Relaxed surfaces of Zr2Al3C4 (P63/mmc)

Miller indices refer to the conventional cell with roughly a = 3.3 Å, c = 22.2 Å. A slab's termination, or an adsorbate's site, needn't be the most stable one. Unless it was free, the lattice is the bulk crystal's, which may come from another functional.

A (0001) slab (6 Al, 8 C and 4 Zr atoms), relaxed in RPBE with the first 11 atoms held:
18
Lattice="3.3759 0 0 -1.6879 2.9236 0 0 0 35.3881" pbc="T T F"
Zr 0 1.949 11.798
C 0 0 13.106
Zr 1.688 0.975 14.415
C 0 1.949 15.98
Al 0 0 16.675
C 0 0 18.713
Al 0 1.949 18.713
Al 0 0 20.751
C 0 1.949 21.446
Zr 1.688 0.975 23.011
C 0 0 24.319
Al 1.688 0.975 7.307
C 0 0 7.49
Al 0 0 9.485
C 1.688 0.975 10.373
Zr 0 1.949 25.581
C 1.688 0.975 27.321
Al 0 0 27.829

A (0001) slab with N added as an adsorbate (18 Al, 24 C, 1 N and 12 Zr atoms), relaxed in RPBE with the first 45 atoms held:
55
Lattice="0 5.8472 0 -5.0638 2.9236 0 0 0 35.3881" pbc="T T F"
Al -1.688 0.975 6.057
Al -3.376 3.898 6.057
Al 0 3.898 6.057
C 0 0 6.24
C -1.688 2.924 6.24
C -3.376 5.847 6.24
Al 0 0 8.235
Al -1.688 2.924 8.235
Al -3.376 5.847 8.235
C -1.688 0.975 9.123
C -3.376 3.898 9.123
C 0 3.898 9.123
Zr -3.376 1.949 10.548
Zr 0 1.949 10.548
Zr -1.688 4.873 10.548
C 0 0 11.856
C -1.688 2.924 11.856
C -3.376 5.847 11.856
Zr -1.688 0.975 13.165
Zr -3.376 3.898 13.165
Zr 0 3.898 13.165
C -3.376 1.949 14.73
C 0 1.949 14.73
C -1.688 4.873 14.73
Al 0 0 15.425
Al -1.688 2.924 15.425
Al -3.376 5.847 15.425
C 0 0 17.463
Al -3.376 1.949 17.463
Al 0 1.949 17.463
C -1.688 2.924 17.463
Al -1.688 4.873 17.463
C -3.376 5.847 17.463
Al 0 0 19.501
Al -1.688 2.924 19.501
Al -3.376 5.847 19.501
C -3.376 1.949 20.196
C 0 1.949 20.196
C -1.688 4.873 20.196
Zr -1.688 0.975 21.761
Zr -3.376 3.898 21.761
Zr 0 3.898 21.761
C 0 0 23.069
C -1.688 2.924 23.069
C -3.376 5.847 23.069
Zr 0 1.965 24.347
Zr -1.674 4.865 24.347
Zr -3.39 7.788 24.347
C 0 3.898 25.728
C -1.688 0.975 26.187
C -3.376 3.898 26.187
Al -1.636 2.953 26.7
Al 0 5.788 26.7
Al -3.427 5.877 26.7
N 0 3.898 27.354
